Relaxed structures from a DFT study of one W atom on free-standing monolayer 1H-WSe2 with two neighbouring Se vacancies in the upper face

They can include metastable forms and reference structures, such as a clean host or a free molecule. Learned potentials proposed many of the starting structures, and made any amorphous part.

A slab (Se52W28, net moment 2 μB), relaxed in r2SCAN+rVV10:
80
Lattice="14.8463 8.5715 0 -14.8463 8.5715 0 0 0 17" pbc="T T F"
Se -0.836 1.5 6.619
Se 0.889 15.653 6.644
Se -2.571 15.648 6.764
Se 0.831 4.402 6.861
Se -10.693 7.138 6.944
Se -12.37 9.894 6.949
Se 10.74 10.014 6.938
Se -0.791 12.843 6.912
Se 2.519 12.806 6.9
Se 4.133 4.239 7.014
Se -5.751 4.293 7.012
Se -2.465 4.289 6.981
Se 5.786 7.114 7.032
Se 9.061 7.117 6.989
Se -7.422 7.154 7.047
Se -4.126 7.154 7.038
Se -0.833 7.198 6.981
Se 2.498 7.16 7.002
Se -2.482 10.014 7.017
Se 0.836 10.003 6.985
Se 4.158 9.981 7.001
Se 7.456 9.984 7.013
Se -7.424 12.828 7.047
Se -4.11 12.843 7.01
Se 5.827 12.835 6.988
Se -9.101 10 7.061
Se -5.785 10 7.062
W 14.091 8.141 8.2
W 0.727 2.398 8.424
W -12.493 7.847 8.535
W 0.923 13.906 8.466
W -2.317 2.269 8.561
W 2.472 5.22 8.63
W -0.797 5.264 8.601
W 10.776 8.111 8.569
W -0.8 10.981 8.64
W 2.492 10.959 8.637
W 4.133 13.799 8.601
W -2.384 13.873 8.567
W 4.032 2.342 8.671
W -7.407 5.227 8.685
W -4.098 5.223 8.673
W 5.765 5.21 8.703
W -9.119 8.078 8.693
W -5.772 8.093 8.72
W -2.463 8.114 8.686
W 0.832 8.109 8.656
W 4.141 8.093 8.682
W 7.452 8.08 8.68
W -7.44 10.94 8.728
W 5.8 10.942 8.669
W 9.128 10.948 8.655
W -4.108 10.965 8.701
W -5.749 13.809 8.678
W -0.415 0.957 10.119
Se 0.788 4.208 10.22
Se 12.63 7.331 10.155
Se -0.696 13.006 10.214
Se -2.378 4.186 10.256
Se 4.066 4.245 10.339
Se -5.737 4.266 10.341
Se -10.851 7.085 10.301
Se -0.805 7.133 10.318
Se 2.47 7.122 10.318
Se 9.164 7.163 10.303
Se -12.69 9.739 10.274
Se -2.431 10.04 10.346
Se 0.841 10.028 10.314
Se 4.129 10.017 10.331
Se 7.473 9.997 10.33
Se 10.862 9.971 10.267
Se -4.016 12.932 10.3
Se 2.444 12.943 10.251
Se 5.759 12.856 10.317
Se -7.452 7.13 10.362
Se -4.093 7.123 10.357
Se 5.789 7.135 10.351
Se -9.16 9.98 10.359
Se -5.761 10.008 10.381
Se -7.406 12.862 10.368

A slab (Se52W28, net moment 2 μB), relaxed in r2SCAN+rVV10:
80
Lattice="14.8463 8.5715 0 -14.8463 8.5715 0 0 0 17" pbc="T T F"
W 10.893 8.2 6.046
Se -0.843 1.445 7.228
Se 0.887 15.65 7.253
Se 10.704 10.193 7.426
Se -2.271 15.63 7.37
Se 0.86 4.275 7.515
Se -2.47 4.362 7.477
Se 9.071 7.124 7.539
Se -10.694 7.159 7.52
Se -12.374 9.984 7.496
Se -0.763 12.811 7.524
Se 2.502 12.822 7.513
Se -5.789 4.336 7.576
Se 4.143 4.256 7.628
Se 2.502 7.128 7.608
Se 5.787 7.124 7.626
Se -7.418 7.174 7.612
Se -4.121 7.177 7.604
Se -0.8 7.177 7.575
Se -9.083 10.016 7.631
Se -5.77 10.013 7.64
Se -2.455 10.005 7.607
Se 0.852 9.985 7.594
Se 4.142 9.982 7.607
Se 7.416 10.003 7.573
Se -7.409 12.846 7.632
Se -4.088 12.844 7.58
Se 5.8 12.857 7.575
W -0.608 16.766 8.898
W -2.344 2.395 9.019
W 0.661 2.261 9.057
W -12.51 7.992 9.067
W 10.896 8.168 9.101
W 0.887 13.916 9.083
W -4.099 5.236 9.224
W -0.807 5.22 9.174
W -0.781 10.961 9.25
W 2.488 10.964 9.247
W 9.072 10.978 9.213
W -2.376 13.831 9.176
W 4.115 13.823 9.19
W 2.472 5.201 9.251
W 5.791 5.225 9.297
W -7.423 5.257 9.259
W -9.098 8.101 9.262
W -5.766 8.101 9.291
W -2.45 8.1 9.266
W 0.849 8.087 9.263
W 4.141 8.085 9.285
W 7.462 8.121 9.253
W -10.79 10.905 9.265
W -7.426 10.955 9.305
W -4.087 10.973 9.278
W 5.793 10.959 9.256
W -5.707 13.81 9.255
Se -2.144 15.895 10.692
Se 0.76 4.12 10.812
Se -2.394 4.183 10.817
Se -10.876 7.153 10.832
Se 9.255 7.222 10.819
Se -12.68 9.81 10.8
Se 10.901 10.033 10.755
Se -0.708 12.981 10.836
Se 2.438 12.96 10.847
Se 4.09 4.236 10.937
Se -5.745 4.287 10.902
Se -7.448 7.149 10.94
Se -4.092 7.118 10.926
Se -0.802 7.09 10.899
Se 2.477 7.103 10.934
Se 5.823 7.152 10.941
Se -9.132 9.986 10.946
Se -2.428 10.02 10.933
Se 0.852 10.008 10.925
Se 4.136 10.02 10.928
Se 7.475 10.018 10.917
Se -7.369 12.881 10.95
Se -4.01 12.927 10.902
Se 5.748 12.884 10.9
Se -5.747 10.015 10.954

A slab (Se52W28, net moment 2 μB), relaxed in r2SCAN+rVV10:
80
Lattice="14.8463 8.5715 0 -14.8463 8.5715 0 0 0 17" pbc="T T F"
Se -0.836 1.5 6.619
Se 0.889 15.653 6.644
Se -2.571 15.648 6.764
Se 0.831 4.402 6.861
Se -10.693 7.138 6.944
Se -12.37 9.894 6.95
Se 10.74 10.014 6.938
Se -0.791 12.843 6.912
Se 2.519 12.806 6.9
Se 4.133 4.239 7.014
Se -5.751 4.293 7.011
Se -2.464 4.289 6.981
Se 5.786 7.114 7.031
Se 9.061 7.117 6.989
Se -7.422 7.154 7.047
Se -4.126 7.154 7.038
Se -0.833 7.198 6.981
Se 2.498 7.16 7.002
Se -2.482 10.014 7.016
Se 0.836 10.003 6.985
Se 4.158 9.981 7.001
Se 7.456 9.984 7.013
Se -7.424 12.828 7.047
Se -4.11 12.843 7.009
Se 5.827 12.836 6.988
Se -9.101 10 7.061
Se -5.785 10 7.061
W 14.091 8.141 8.2
W 0.727 2.398 8.425
W -12.493 7.847 8.535
W 0.923 13.906 8.466
W -2.317 2.269 8.561
W 2.472 5.22 8.63
W -0.797 5.264 8.601
W 10.776 8.111 8.569
W -0.8 10.981 8.64
W 2.492 10.959 8.637
W 4.133 13.799 8.601
W -2.384 13.873 8.567
W 4.032 2.342 8.671
W -7.407 5.227 8.684
W -4.098 5.223 8.672
W 5.765 5.21 8.702
W -9.119 8.078 8.693
W -5.772 8.093 8.719
W -2.463 8.114 8.686
W 0.832 8.109 8.656
W 4.141 8.093 8.681
W 7.452 8.08 8.68
W -7.44 10.94 8.728
W 5.8 10.942 8.669
W 9.128 10.948 8.655
W -4.108 10.965 8.701
W -5.749 13.809 8.678
W -0.415 0.957 10.119
Se 0.788 4.208 10.22
Se 12.629 7.331 10.155
Se -0.696 13.006 10.214
Se -2.379 4.186 10.256
Se 4.066 4.245 10.339
Se -5.737 4.266 10.341
Se -10.851 7.085 10.301
Se -0.805 7.133 10.318
Se 2.47 7.122 10.317
Se 9.164 7.163 10.303
Se -12.69 9.739 10.275
Se -2.431 10.04 10.346
Se 0.841 10.028 10.314
Se 4.129 10.017 10.33
Se 7.473 9.997 10.33
Se 10.862 9.971 10.267
Se -4.016 12.932 10.3
Se 2.444 12.943 10.251
Se 5.759 12.856 10.316
Se -7.452 7.13 10.361
Se -4.093 7.123 10.357
Se 5.79 7.135 10.351
Se -9.16 9.98 10.359
Se -5.761 10.007 10.381
Se -7.405 12.862 10.368

A slab (Se52W28, net moment 2 μB), relaxed in r2SCAN+rVV10:
80
Lattice="14.8463 8.5715 0 -14.8463 8.5715 0 0 0 17" pbc="T T F"
Se -0.848 1.498 6.644
Se 0.879 15.652 6.619
Se -2.583 15.647 6.764
Se 2.381 1.466 6.95
Se -2.498 4.333 6.9
Se 0.833 4.297 6.944
Se -10.621 7.073 6.861
Se 10.724 10.019 6.912
Se -0.806 12.848 6.939
Se -5.767 4.277 6.985
Se 7.395 4.283 7.047
Se -7.399 7.138 7.002
Se 2.482 7.121 7.047
Se 9.065 7.145 7.01
Se -4.125 7.165 7.001
Se -0.819 7.183 6.988
Se -9.111 10.014 7.014
Se -5.794 10.009 7.032
Se -2.474 10.019 7.013
Se 0.841 9.999 7.012
Se 4.13 9.976 7.038
Se 7.429 9.969 7.017
Se -4.155 12.843 6.989
Se 2.481 12.847 6.981
Se 5.815 12.806 6.981
Se 4.108 4.244 7.061
Se 5.765 7.116 7.062
W -0.753 16.688 8.2
W -12.408 7.985 8.425
W -2.344 2.401 8.467
W 0.547 2.383 8.535
W -4.111 5.233 8.637
W -0.832 5.234 8.601
W -9.092 8.086 8.63
W 10.82 8.125 8.567
W 9.108 10.942 8.64
W -2.436 13.831 8.569
W 4.158 13.803 8.601
W 0.805 13.985 8.562
W -7.41 5.22 8.656
W 2.435 5.189 8.693
W 5.753 5.213 8.728
W 9.083 5.242 8.678
W -5.769 8.094 8.682
W -2.472 8.106 8.669
W 0.822 8.098 8.685
W 4.121 8.08 8.72
W 7.44 8.086 8.701
W -10.805 10.875 8.671
W -7.454 10.942 8.703
W 5.794 10.936 8.686
W -4.125 10.968 8.68
W -0.803 10.985 8.655
W 2.472 10.965 8.672
W 0.619 16.288 10.119
Se -10.81 7.133 10.22
Se 10.913 10.02 10.214
Se -2.185 15.826 10.155
Se 2.087 1.267 10.275
Se -2.417 4.199 10.251
Se 0.708 4.186 10.301
Se -5.743 4.269 10.314
Se -7.446 7.132 10.318
Se -4.109 7.122 10.33
Se -0.835 7.114 10.316
Se 9.189 7.182 10.3
Se -9.139 9.953 10.339
Se -2.454 10.028 10.33
Se 0.824 10.025 10.341
Se 7.478 10.001 10.346
Se -4.063 12.91 10.303
Se 5.773 12.863 10.318
Se -0.782 12.976 10.267
Se 2.434 12.973 10.256
Se 4.061 4.203 10.359
Se 2.447 7.107 10.362
Se 5.784 7.133 10.381
Se -5.775 10.001 10.351
Se 4.12 10.019 10.357
Se -7.412 12.853 10.368

A slab (Se52W28, net moment 2 μB), relaxed in r2SCAN+rVV10:
80
Lattice="14.8463 8.5715 0 -14.8463 8.5715 0 0 0 17" pbc="T T F"
Se -2.529 4.598 6.593
Se 2.732 12.628 6.594
Se -0.967 1.597 6.672
Se 0.915 15.481 6.672
Se -5.766 4.299 6.824
Se 0.824 4.278 6.809
Se -10.714 7.119 6.809
Se -0.812 7.238 6.82
Se -4.165 7.28 6.83
Se 4.238 9.869 6.83
Se 0.856 9.972 6.824
Se 10.69 9.978 6.793
Se -0.845 12.813 6.792
Se 5.878 12.794 6.819
Se 4.096 4.218 6.899
Se 2.495 7.095 6.864
Se 5.81 7.067 6.901
Se 9.096 7.096 6.86
Se -7.439 7.158 6.864
Se -12.488 9.915 6.85
Se -9.13 9.983 6.899
Se -5.806 10.042 6.901
Se 7.492 9.958 6.871
Se -2.46 10.053 6.871
Se -7.433 12.834 6.931
Se -4.137 12.874 6.86
Se -2.24 15.832 7.118
W -2.522 2.773 8.242
W 1.154 13.547 8.243
W 0.627 2.342 8.423
W -0.858 5.292 8.419
W -4.136 5.352 8.449
W -12.489 7.917 8.423
W 2.582 10.857 8.448
W 4.17 13.727 8.419
W -7.39 5.231 8.508
W 2.44 5.191 8.529
W 4.154 8.025 8.54
W -9.115 8.061 8.529
W -5.804 8.129 8.54
W -2.478 8.148 8.513
W 0.851 8.1 8.508
W -10.826 10.875 8.544
W 5.833 10.896 8.512
W -0.758 10.994 8.488
W 9.158 10.962 8.488
W 5.742 5.181 8.578
W 10.669 8.022 8.572
W 7.473 8.052 8.554
W -7.472 10.927 8.578
W -4.121 10.99 8.553
W -5.749 13.806 8.584
W -2.548 13.773 8.571
W 13.257 9.127 8.871
W -0.299 15.463 8.871
Se 0.692 4.195 10.117
Se -2.482 4.407 10.107
Se -10.852 7.046 10.117
Se -0.816 7.155 10.145
Se -12.65 9.822 10.092
Se 11.027 10.037 10.11
Se 2.591 12.763 10.106
Se 5.804 12.831 10.145
Se -0.625 13.078 10.11
Se 4.043 4.204 10.218
Se -5.713 4.303 10.152
Se -7.455 7.124 10.194
Se 2.458 7.098 10.194
Se 5.789 7.102 10.222
Se -4.131 7.198 10.179
Se -9.169 9.944 10.218
Se 4.184 9.939 10.178
Se -5.786 10.008 10.222
Se 0.886 10.017 10.152
Se 7.521 10.001 10.18
Se -2.409 10.057 10.18
Se -7.44 12.829 10.237
Se 9.074 7.13 10.274
Se -4.118 12.838 10.273
Se -2.454 15.708 10.407

A slab (Se52W28), relaxed in r2SCAN+rVV10:
80
Lattice="14.8463 8.5715 0 -14.8463 8.5715 0 0 0 17" pbc="T T F"
Se 0.94 15.612 6.59
Se -0.861 1.366 6.874
Se -2.477 4.393 6.871
Se -10.7 7.136 6.946
Se -0.805 12.805 6.922
Se 2.501 12.78 6.911
Se -2.484 15.683 6.909
Se 0.819 4.244 6.997
Se -5.779 4.261 7.008
Se -7.428 7.14 7.021
Se -4.143 7.178 7.01
Se -0.811 7.158 7.006
Se -12.391 9.937 6.975
Se 4.15 9.939 7.035
Se 10.692 9.947 6.97
Se -2.481 9.998 7.015
Se 0.842 9.959 7.004
Se -4.116 12.846 7.04
Se 5.8 12.806 6.991
Se 4.117 4.234 7.083
Se 2.494 7.092 7.052
Se 5.795 7.099 7.093
Se 9.104 7.126 7.083
Se -9.093 9.999 7.06
Se -5.792 10.01 7.057
Se 7.444 9.96 7.058
Se -7.421 12.847 7.092
W -0.6 16.434 8.387
W -2.532 2.485 8.518
W -12.511 7.936 8.504
W 0.863 13.885 8.465
W 0.724 2.263 8.617
W -0.844 5.224 8.63
W -4.123 5.251 8.639
W -2.382 13.825 8.619
W 4.11 13.786 8.596
W -7.43 5.221 8.671
W 2.442 5.179 8.71
W -9.098 8.073 8.681
W -5.787 8.092 8.7
W -2.471 8.098 8.677
W 0.837 8.074 8.688
W 4.129 8.06 8.73
W 7.456 8.074 8.747
W 10.813 8.088 8.705
W -10.787 10.872 8.714
W -7.438 10.934 8.74
W -4.108 10.947 8.706
W -0.797 10.947 8.653
W 2.482 10.932 8.656
W 5.783 10.928 8.697
W 9.114 10.936 8.691
W -5.737 13.8 8.739
W 5.765 5.197 8.759
W -1.185 1.034 10.065
Se -0.697 12.942 10.245
Se 2.421 12.934 10.238
Se 0.734 4.153 10.311
Se -5.759 4.292 10.328
Se -2.47 4.282 10.289
Se -10.863 7.102 10.252
Se -4.12 7.132 10.339
Se -0.825 7.112 10.328
Se -12.59 9.765 10.288
Se -2.436 10.006 10.348
Se 0.838 9.999 10.335
Se -4.018 12.877 10.345
Se 5.737 12.863 10.319
Se -2.226 15.754 10.331
Se 4.067 4.205 10.389
Se -7.454 7.117 10.351
Se 2.454 7.094 10.375
Se 5.782 7.12 10.408
Se 9.156 7.143 10.392
Se -9.126 9.947 10.381
Se -5.763 9.987 10.38
Se 4.114 10.002 10.361
Se 7.455 10.007 10.376
Se 10.849 10.001 10.37
Se -7.403 12.836 10.41

A slab (Se52W28, net moment 2 μB), relaxed in r2SCAN+rVV10:
80
Lattice="14.8463 8.5715 0 -14.8463 8.5715 0 0 0 17" pbc="T T F"
Se -0.871 1.51 6.644
Se 0.856 15.664 6.619
Se 12.24 7.087 6.764
Se 2.358 1.478 6.95
Se -2.521 4.345 6.9
Se 0.81 4.309 6.944
Se -10.644 7.085 6.861
Se 10.701 10.031 6.912
Se -0.83 12.86 6.938
Se -5.791 4.288 6.985
Se 7.372 4.295 7.048
Se 2.459 7.133 7.047
Se -7.422 7.15 7.002
Se -4.149 7.177 7.001
Se -0.842 7.195 6.988
Se 9.042 7.157 7.01
Se -9.134 10.026 7.014
Se -5.818 10.021 7.032
Se -2.498 10.031 7.013
Se 0.817 10.011 7.012
Se 4.107 9.988 7.038
Se 7.406 9.981 7.017
Se 5.792 12.818 6.982
Se -4.178 12.855 6.989
Se 2.457 12.859 6.981
Se 4.084 4.256 7.061
Se 5.742 7.128 7.062
W 14.071 8.128 8.2
W -12.432 7.997 8.425
W -2.368 2.413 8.467
W 0.524 2.395 8.535
W -4.135 5.245 8.637
W -0.855 5.246 8.602
W -9.115 8.098 8.63
W 10.797 8.137 8.567
W 9.085 10.954 8.64
W -2.459 13.843 8.569
W 4.134 13.815 8.601
W 0.782 13.997 8.561
W -7.434 5.232 8.656
W 2.411 5.201 8.693
W 5.729 5.225 8.728
W 9.059 5.254 8.678
W -5.793 8.106 8.682
W -2.495 8.118 8.669
W 0.798 8.11 8.685
W 4.098 8.092 8.72
W 7.417 8.098 8.701
W -10.828 10.887 8.672
W 5.77 10.948 8.686
W -7.478 10.954 8.703
W -4.148 10.98 8.68
W -0.826 10.997 8.655
W 2.448 10.977 8.672
W 0.595 16.3 10.12
Se -10.833 7.145 10.22
Se 10.89 10.032 10.214
Se -2.208 15.838 10.155
Se 2.064 1.279 10.275
Se -2.441 4.211 10.251
Se 0.685 4.198 10.301
Se -5.766 4.28 10.314
Se -7.469 7.144 10.318
Se -4.132 7.134 10.33
Se -0.858 7.126 10.316
Se 9.166 7.194 10.3
Se -9.162 9.965 10.339
Se -2.477 10.04 10.33
Se 0.801 10.037 10.341
Se 7.455 10.012 10.346
Se -4.086 12.922 10.303
Se 5.749 12.875 10.318
Se -0.806 12.988 10.267
Se 2.41 12.985 10.256
Se 4.038 4.215 10.359
Se 7.411 4.293 10.368
Se 2.424 7.119 10.362
Se 5.761 7.145 10.381
Se -5.798 10.013 10.351
Se 4.097 10.031 10.357

A slab (Se52W28, net moment 2 μB), relaxed in r2SCAN+rVV10:
80
Lattice="14.8463 8.5715 0 -14.8463 8.5715 0 0 0 17" pbc="T T F"
Se -0.95 1.874 6.479
Se 1.154 15.374 6.479
Se -2.571 15.653 6.894
Se 0.825 4.388 7.013
Se -10.628 7.082 7.012
Se -2.564 4.391 7.073
Se 9.059 7.132 7.148
Se -0.851 7.201 7.136
Se -12.487 9.928 7.074
Se 10.698 10.028 7.073
Se 2.526 12.718 7.073
Se -4.135 12.842 7.148
Se -0.808 12.813 7.074
Se 5.816 12.797 7.136
Se 4.095 4.231 7.172
Se -5.791 4.292 7.154
Se -7.422 7.141 7.179
Se 2.479 7.136 7.179
Se 5.766 7.1 7.202
Se -4.159 7.18 7.18
Se 4.144 9.941 7.18
Se -9.13 9.994 7.172
Se -5.81 10.006 7.202
Se -2.499 10.011 7.17
Se 0.826 9.972 7.154
Se 7.425 9.964 7.17
Se -7.447 12.838 7.203
W -0.484 16.857 7.394
W -2.355 2.416 8.6
W 0.531 2.444 8.578
W -12.459 7.8 8.578
W 0.921 13.886 8.6
W -0.846 5.246 8.732
W 10.788 8.129 8.723
W -2.407 13.841 8.723
W 4.126 13.778 8.732
W -7.433 5.221 8.828
W 2.423 5.191 8.8
W -4.149 5.252 8.819
W -9.134 8.065 8.8
W -2.492 8.113 8.838
W 0.811 8.086 8.829
W 7.44 8.069 8.844
W -10.856 10.87 8.78
W 2.479 10.914 8.819
W 5.785 10.919 8.838
W -4.133 10.97 8.844
W -0.811 10.96 8.8
W 9.092 10.952 8.799
W -5.754 13.815 8.829
W 5.735 5.194 8.862
W -5.797 8.101 8.863
W 4.123 8.063 8.863
W -7.475 10.932 8.862
W -0.153 17.049 9.64
Se -12.8 9.747 10.292
Se -2.428 4.201 10.388
Se 0.713 4.166 10.393
Se -10.877 7.097 10.393
Se 10.902 10.022 10.352
Se 2.43 12.93 10.388
Se -0.711 12.993 10.352
Se -2.262 15.831 10.386
Se 4.026 4.183 10.478
Se -5.772 4.265 10.491
Se -7.484 7.133 10.494
Se -4.13 7.137 10.512
Se -0.844 7.106 10.468
Se 2.441 7.086 10.494
Se 5.78 7.107 10.521
Se 9.178 7.176 10.455
Se -9.205 9.957 10.478
Se -5.796 10.014 10.521
Se -2.46 10.037 10.496
Se 0.813 10.003 10.491
Se 4.122 9.989 10.512
Se 7.467 9.985 10.496
Se -7.423 12.851 10.51
Se -4.037 12.922 10.455
Se 5.737 12.85 10.468

A slab (Se52W28, net moment 2 μB), relaxed in r2SCAN+rVV10:
80
Lattice="14.8463 8.5715 0 -14.8463 8.5715 0 0 0 17" pbc="T T F"
Se -0.851 1.485 6.62
Se 0.873 15.64 6.643
Se -2.588 15.633 6.763
Se 0.816 4.388 6.86
Se -10.71 7.125 6.944
Se -12.385 9.881 6.949
Se 10.725 10 6.938
Se -0.807 12.829 6.911
Se 2.503 12.793 6.899
Se 4.117 4.225 7.013
Se -5.766 4.279 7.011
Se -2.48 4.274 6.981
Se -7.438 7.14 7.046
Se -4.142 7.139 7.037
Se 2.482 7.146 7.001
Se 5.771 7.1 7.03
Se 9.045 7.103 6.988
Se -0.848 7.184 6.98
Se -2.498 10 7.015
Se 0.82 9.989 6.983
Se 4.142 9.968 7
Se 7.44 9.97 7.012
Se -7.44 12.814 7.046
Se -4.126 12.828 7.008
Se 5.811 12.822 6.987
Se -9.117 9.986 7.06
Se -5.801 9.985 7.061
W 14.075 8.125 8.199
W 0.712 2.385 8.425
W -12.51 7.834 8.535
W 0.907 13.892 8.466
W -2.331 2.254 8.562
W -0.813 5.25 8.601
W 2.457 5.206 8.629
W 10.76 8.097 8.569
W 2.476 10.946 8.636
W -0.816 10.967 8.639
W 4.117 13.785 8.6
W -2.4 13.859 8.566
W 4.017 2.328 8.671
W -7.423 5.214 8.684
W -4.114 5.208 8.672
W 5.75 5.196 8.702
W -9.135 8.065 8.692
W -5.788 8.079 8.718
W -2.478 8.1 8.685
W 0.816 8.095 8.655
W 4.125 8.079 8.68
W 7.436 8.066 8.679
W -7.455 10.926 8.727
W 5.784 10.929 8.668
W 9.112 10.934 8.654
W -4.124 10.951 8.7
W -5.765 13.795 8.677
W -0.428 0.941 10.118
Se 0.773 4.195 10.219
Se 12.613 7.317 10.155
Se 2.428 12.929 10.25
Se -0.712 12.992 10.213
Se -2.394 4.172 10.255
Se 4.05 4.232 10.339
Se -5.752 4.252 10.34
Se -10.867 7.071 10.3
Se -0.82 7.119 10.317
Se 2.454 7.109 10.316
Se 5.774 7.121 10.349
Se 9.148 7.148 10.303
Se -12.704 9.726 10.275
Se -2.447 10.026 10.345
Se 0.825 10.015 10.312
Se 4.113 10.003 10.329
Se 7.457 9.983 10.329
Se 10.846 9.956 10.266
Se 5.743 12.842 10.315
Se -4.032 12.918 10.299
Se -7.468 7.116 10.361
Se -4.109 7.109 10.356
Se -9.175 9.966 10.359
Se -5.777 9.993 10.38
Se -7.421 12.849 10.367
